Relaxed crystal structures

MgHfCo4 (F-43m), relaxed in r2SCAN:
{"group": "F-43m", "cell": {"a": 6.829}, "sites": [["Hf", "4a", 0, 0, 0], ["Mg", "4c", 0.25, 0.25, 0.25], ["Co", "16e", 0.6255, 0.6255, 0.6255]]}

ScTiCoZn (F-43m), relaxed in r2SCAN:
{"group": "F-43m", "cell": {"a": 6.319}, "sites": [["Sc", "4a", 0, 0, 0], ["Ti", "4b", 0.5, 0.5, 0.5], ["Co", "4c", 0.25, 0.25, 0.25], ["Zn", "4d", 0.75, 0.75, 0.75]]}

Ti2CoCu (Fm-3m), relaxed in r2SCAN:
{"group": "Fm-3m", "cell": {"a": 6.059}, "sites": [["Co", "4a", 0, 0, 0], ["Cu", "4b", 0.5, 0.5, 0.5], ["Ti", "8c", 0.25, 0.25, 0.25]]}

HfTiCoCu (F-43m), relaxed in r2SCAN:
{"group": "F-43m", "cell": {"a": 6.236}, "sites": [["Co", "4a", 0, 0, 0], ["Cu", "4b", 0.5, 0.5, 0.5], ["Ti", "4c", 0.25, 0.25, 0.25], ["Hf", "4d", 0.75, 0.75, 0.75]]}

TiTaCoNi (F-43m), relaxed in r2SCAN:
{"group": "F-43m", "cell": {"a": 6.062}, "sites": [["Co", "4a", 0, 0, 0], ["Ni", "4b", 0.5, 0.5, 0.5], ["Ti", "4c", 0.25, 0.25, 0.25], ["Ta", "4d", 0.75, 0.75, 0.75]]}
